Relaxed structures: P-3m1 SrZn2As2(0001) on P63/mmc MoTe2(0001)

3 cells of SrZn2As2(0001) on 4 of MoTe2(0001), with [01-10] along [11-20]; the film is strained by −2.6% and −2.6% in the plane and +1.6% along its normal. The learned potential PET-MAD placed the film on the substrate, for up to three pairs of terminations. DFT then relaxed up to 6 Å on each side of the interface, with the rest of the substrate held and the rest of the film rigid, and the same atoms of each slab alone.

The interface (24 As, 16 Mo, 12 Sr, 32 Te and 24 Zn atoms), relaxed in r2SCAN+rVV10:
108
Lattice="7.0916 0 0 -3.5458 6.1415 0 0 0 69.12" pbc="T T F"
Te 1.768 1.024 7.008
Te 5.314 1.024 7.008
Te -0.005 4.094 7.008
Te 3.541 4.094 7.008
Mo -0.007 2.048 8.797
Mo 3.539 2.048 8.797
Mo -1.78 5.119 8.797
Mo 1.766 5.119 8.797
Te 1.767 1.024 10.591
Te 5.313 1.024 10.591
Te -0.006 4.094 10.591
Te 3.54 4.094 10.591
Te 0 2.047 14.069
Te 3.546 2.047 14.069
Te -1.773 5.118 14.069
Te 1.773 5.118 14.069
Mo 1.773 1.024 15.864
Mo 5.319 1.024 15.864
Mo 0 4.094 15.864
Mo 3.546 4.094 15.864
Te 0 2.047 17.66
Te 3.546 2.047 17.66
Te -1.773 5.118 17.66
Te 1.773 5.118 17.66
Te 1.773 1.024 21.189
Te 5.319 1.024 21.189
Te 0 4.094 21.189
Te 3.546 4.094 21.189
Mo 0 2.047 22.984
Mo 3.546 2.047 22.984
Mo -1.773 5.118 22.984
Mo 1.773 5.118 22.984
Te 1.773 1.024 24.779
Te 5.319 1.024 24.779
Te 0 4.094 24.779
Te 3.546 4.094 24.779
Te 3.558 2.029 28.264
Te 0.015 2.063 28.265
Te -1.789 5.119 28.264
Te 1.776 5.117 28.258
Mo 1.776 1.023 30.06
Mo 5.348 1.019 30.054
Mo -0.006 4.118 30.055
Mo 3.534 4.074 30.054
Te 3.573 2.013 31.843
Te 0.022 2.085 31.846
Te -1.811 5.114 31.847
Te 1.777 5.117 31.858
Zn 4.168 1.013 34.945
Zn 0.624 3.025 34.937
Zn -2.89 5.092 34.933
As -0.562 0.976 35.429
As 2.988 3.067 35.429
As -0.524 5.088 35.43
Sr 1.815 0.997 37.505
Sr -1.73 3.045 37.513
Sr 1.816 5.091 37.546
As 4.177 1 39.512
As 0.632 3.041 39.512
As -2.908 5.092 39.513
Zn -0.548 0.997 40.256
Zn 2.998 3.044 40.256
Zn -0.548 5.092 40.256
Zn 4.183 0.994 42.11
Zn 0.637 3.041 42.11
Zn -2.908 5.088 42.11
As -0.545 0.995 42.867
As 3.001 3.042 42.867
As -0.545 5.089 42.867
Sr 1.819 0.995 44.866
Sr -1.727 3.042 44.866
Sr 1.819 5.089 44.866
As 4.181 0.997 46.866
As 0.635 3.044 46.866
As -2.911 5.091 46.866
Zn -0.548 0.997 47.621
Zn 2.998 3.044 47.621
Zn -0.548 5.092 47.621
Zn 4.183 0.994 49.475
Zn 0.637 3.041 49.475
Zn -2.908 5.088 49.475
As -0.545 0.995 50.232
As 3.001 3.042 50.232
As -0.545 5.089 50.232
Sr 1.819 0.995 52.232
Sr -1.727 3.042 52.232
Sr 1.819 5.089 52.232
As 4.181 0.997 54.231
As 0.635 3.044 54.231
As -2.911 5.091 54.231
Zn -0.548 0.997 54.987
Zn 2.998 3.044 54.987
Zn -0.548 5.092 54.987
Zn 4.183 0.994 56.841
Zn 0.637 3.041 56.841
Zn -2.908 5.088 56.841
As -0.545 0.995 57.598
As 3.001 3.042 57.598
As -0.545 5.089 57.598
Sr 1.819 0.998 59.597
Sr -1.727 3.045 59.597
Sr 1.819 5.092 59.597
As 4.179 0.994 61.733
As 0.633 3.041 61.733
As -2.912 5.088 61.733
Zn -0.548 0.996 62.117
Zn 2.998 3.043 62.117
Zn -0.548 5.09 62.117

The strained slab of P-3m1 SrZn2As2(0001) alone (24 As, 12 Sr and 24 Zn atoms), relaxed in r2SCAN+rVV10:
60
Lattice="7.0916 0 0 -3.5458 6.1415 0 0 0 40.32" pbc="T T F"
Zn 4.182 0.994 6.593
Zn 0.635 3.042 6.592
Zn -2.91 5.09 6.593
As -0.547 0.995 6.979
As 2.998 3.043 6.98
As -0.548 5.089 6.98
Sr 1.816 0.998 9.116
Sr -1.73 3.044 9.12
Sr 1.816 5.091 9.115
As 4.18 0.997 11.116
As 0.635 3.045 11.116
As -2.912 5.093 11.116
Zn -0.548 0.999 11.867
Zn 2.998 3.046 11.867
Zn -0.548 5.093 11.867
Zn 4.183 0.995 13.721
Zn 0.637 3.042 13.721
Zn -2.908 5.09 13.721
As -0.545 0.996 14.478
As 3.001 3.043 14.478
As -0.545 5.091 14.478
Sr 1.819 0.996 16.477
Sr -1.727 3.043 16.477
Sr 1.819 5.091 16.477
As 4.181 0.998 18.477
As 0.635 3.046 18.477
As -2.911 5.093 18.477
Zn -0.548 0.999 19.232
Zn 2.998 3.046 19.232
Zn -0.548 5.093 19.232
Zn 4.183 0.995 21.086
Zn 0.637 3.042 21.086
Zn -2.908 5.09 21.086
As -0.545 0.996 21.843
As 3.001 3.043 21.843
As -0.545 5.091 21.843
Sr 1.819 0.996 23.843
Sr -1.727 3.043 23.843
Sr 1.819 5.091 23.843
As 4.181 0.998 25.842
As 0.635 3.046 25.842
As -2.911 5.093 25.842
Zn -0.548 0.999 26.598
Zn 2.998 3.046 26.598
Zn -0.548 5.093 26.598
Zn 4.183 0.995 28.452
Zn 0.637 3.042 28.452
Zn -2.908 5.09 28.452
As -0.545 0.996 29.209
As 3.001 3.043 29.209
As -0.545 5.091 29.209
Sr 1.819 0.999 31.208
Sr -1.727 3.046 31.208
Sr 1.819 5.093 31.208
As 4.179 0.995 33.344
As 0.633 3.042 33.344
As -2.912 5.09 33.344
Zn -0.548 0.997 33.728
Zn 2.998 3.045 33.728
Zn -0.548 5.092 33.728
